Relaxed surfaces of PbLa2O4 (R-3m)

Miller indices refer to the conventional cell with roughly a = 3.9 Å, c = 25.8 Å. A slab's termination, or an adsorbate's site, needn't be the most stable one. Unless it was free, the lattice is the bulk crystal's, which may come from another functional.

A (01-18) slab (20 La, 40 O and 10 Pb atoms), relaxed in r2SCAN with the first 28 atoms held:
70
Lattice="7.7664 0 0 0 12.7667 0 0 0 27.6077" pbc="T T F"
La 0 4.358 12.121
La 3.883 4.358 12.121
O 1.942 3.078 12.433
O 5.825 3.078 12.433
O 1.942 6.208 12.372
O 5.825 6.208 12.372
Pb 0 8.042 12.607
Pb 3.883 8.042 12.607
O 1.942 0.239 12.781
O 5.825 0.239 12.781
O 1.942 9.877 12.843
O 5.825 9.877 12.843
La 0 11.726 13.093
La 3.883 11.726 13.093
La 1.942 1.996 14.515
La 5.825 1.996 14.515
O 0 0.716 14.827
O 3.883 0.716 14.827
O 0 3.845 14.765
O 3.883 3.845 14.765
Pb 1.942 5.68 15.001
Pb 5.825 5.68 15.001
O 0 7.514 15.236
O 3.883 7.514 15.236
O 0 10.644 15.175
O 3.883 10.644 15.175
La 1.942 9.364 15.486
La 5.825 9.364 15.486
Pb 0.008 0.293 7.944
O 1.989 5.08 8.047
O 5.768 5.071 8.057
O 6.198 1.837 8.25
O 1.575 1.847 8.254
La 7.764 3.747 8.317
La 3.876 3.796 8.3
La 1.898 6.672 9.744
La 5.862 6.668 9.757
O 0.002 5.416 10.041
O 3.874 5.478 10.086
O 3.886 8.604 10.227
O 3.885 2.646 10.304
O 7.759 8.214 10.254
O 0.001 12.519 10.268
Pb 2.12 10.265 10.386
Pb 5.66 10.258 10.388
O 7.762 2.717 10.469
La 5.87 1.369 10.646
La 1.895 1.375 10.658
O 3.887 11.719 10.651
O 1.938 2.003 16.957
La 3.93 12.347 16.95
La 7.721 12.353 16.962
O 5.829 11.005 17.139
Pb 0.164 3.464 17.219
Pb 3.705 3.457 17.221
O 5.824 1.203 17.339
O 1.939 11.076 17.304
O 1.938 5.118 17.381
O 5.832 5.508 17.354
O 1.95 8.244 17.521
O 5.823 8.306 17.567
La 3.927 7.05 17.863
La 7.729 7.054 17.85
La 1.948 9.926 19.308
La 5.828 9.975 19.291
O 4.25 11.875 19.354
O 7.394 11.885 19.358
O 3.835 8.642 19.561
O 0.057 8.651 19.551
Pb 5.817 0.662 19.664

A (01-18) slab (10 La, 20 O and 5 Pb atoms), relaxed in r2SCAN with the first 9 atoms held:
35
Lattice="3.8832 0 0 0 12.7667 0 0 0 26.1854" pbc="T T F"
La 1.942 9.364 11.185
La 0 12.401 12.607
O 1.942 1.483 12.857
O 1.942 11.12 12.919
Pb 0 3.318 13.093
O 1.942 5.152 13.328
O 1.942 8.281 13.267
La 0 7.001 13.578
La 1.942 10.038 15.001
O 1.942 3.151 7.962
La 0 4.392 7.963
O 1.942 5.992 8.382
Pb 0 8.052 8.391
O 1.942 0.032 8.502
O 1.942 9.578 8.749
La 0 11.659 8.8
La 1.942 1.885 9.974
O 0 3.896 10.238
O 0 0.701 10.491
Pb 1.942 5.692 10.647
O 0 7.622 10.649
O 0 10.69 10.894
O 0 8.712 15.291
Pb 1.942 0.944 15.539
O 0 11.78 15.536
O 0 5.934 15.694
O 0 2.739 15.948
La 1.942 4.751 16.211
La 0 7.742 17.385
O 1.942 9.824 17.436
O 1.942 6.603 17.684
O 1.942 0.644 17.803
Pb 0 11.35 17.794
La 0 2.243 18.223
O 1.942 3.484 18.224

A (01-15) slab (8 La, 16 O and 4 Pb atoms), relaxed in r2SCAN with the first 12 atoms held:
28
Lattice="3.8832 0 0 1.9416 10.6762 0 0 0 26.1132" pbc="T T F"
La 3.883 0.168 11.273
O 3.883 8.986 11.444
Pb 1.942 7.145 11.625
O 3.883 5.305 11.807
La 1.942 3.446 11.978
O 3.883 2.269 12.569
O 1.942 10.256 13.544
La 3.883 9.078 14.135
O 1.942 7.22 14.306
Pb 3.883 5.38 14.488
O 1.942 3.539 14.67
La 3.883 1.681 14.84
O 3.883 3.131 7.868
La 1.942 2.024 8.421
O 1.942 10.437 8.869
Pb 3.883 8.927 8.96
La 3.883 5.202 9.191
O 1.942 6.818 9.297
O 1.942 3.988 9.722
O 1.942 1.373 10.634
O 1.942 0.476 15.479
O 3.883 8.536 16.391
O 3.883 5.707 16.816
La 1.942 7.323 16.922
O 3.883 2.088 17.244
Pb 1.942 3.598 17.153
La 3.883 10.501 17.692
O 1.942 9.393 18.245

A (0 1 -1 11) slab (24 La, 48 O and 12 Pb atoms), relaxed in r2SCAN with the first 30 atoms held:
84
Lattice="7.7664 0 0 1.9416 15.3171 0 0 0 27.61" pbc="T T F"
Pb 1.942 9.903 11.81
Pb 5.825 9.903 11.81
O 3.883 11.678 12.329
O 7.766 11.678 12.329
La 3.883 3.633 12.75
La 7.766 3.633 12.75
O 3.883 14.778 12.758
O 7.766 14.778 12.758
O 1.942 2.32 12.857
O 5.825 2.32 12.857
La 1.942 13.465 12.865
La 5.825 13.465 12.865
O 1.942 5.42 13.286
O 5.825 5.42 13.286
Pb 3.883 7.195 13.805
Pb 7.766 7.195 13.805
O 1.942 8.97 14.324
O 5.825 8.97 14.324
La 1.942 0.925 14.745
La 5.825 0.925 14.745
O 1.942 12.071 14.753
O 5.825 12.071 14.753
La 3.883 10.758 14.86
La 7.766 10.758 14.86
O 1.942 14.929 14.852
O 5.825 14.929 14.852
O 3.883 2.713 15.281
O 7.766 2.713 15.281
Pb 1.942 4.488 15.8
Pb 5.825 4.488 15.8
Pb 7.54 0.062 7.947
O 1.403 1.375 8.506
O 6.084 1.616 8.52
O 2.035 4.614 8.722
O 5.816 4.707 8.718
O 1.851 7.854 8.69
O 5.978 7.903 8.71
La 3.972 3.447 8.799
La 7.783 3.449 8.872
La 3.905 8.938 8.859
La 7.817 9.132 8.951
O 2.313 10.619 9.569
O 5.483 10.694 9.566
Pb 3.906 12.291 9.947
Pb 7.688 12.748 9.908
O 9.362 14.375 10.225
La 1.987 6.206 10.452
La 5.852 6.253 10.476
O 6.096 14.104 10.495
O 3.801 2.14 10.699
La 1.89 0.845 10.819
O 3.932 4.972 10.8
O 7.794 5.038 10.811
La 5.781 0.863 10.879
O 7.774 2.194 10.865
O 3.912 8.07 11.026
O 7.792 8.287 11.088
O 3.857 6.104 16.522
O 7.738 6.32 16.584
O 3.876 12.196 16.745
La 5.869 13.528 16.731
O 3.855 9.353 16.799
O 7.718 9.419 16.81
La 1.993 13.545 16.791
O 7.848 12.25 16.911
O 5.554 0.287 17.115
La 5.798 8.138 17.134
La 1.896 8.184 17.158
O 2.287 0.016 17.385
Pb 3.962 1.642 17.702
Pb 7.743 2.099 17.663
O 6.166 3.696 18.044
O 1.57 3.772 18.041
La 3.832 5.259 18.659
La 3.867 10.942 18.738
La 7.744 5.453 18.751
La 7.678 10.943 18.811
O 2.032 6.537 18.92
O 5.672 6.488 18.9
O 5.834 9.684 18.892
O 1.848 9.777 18.888
O 5.565 12.774 19.09
O 2.48 13.015 19.104
Pb 4.11 14.329 19.663
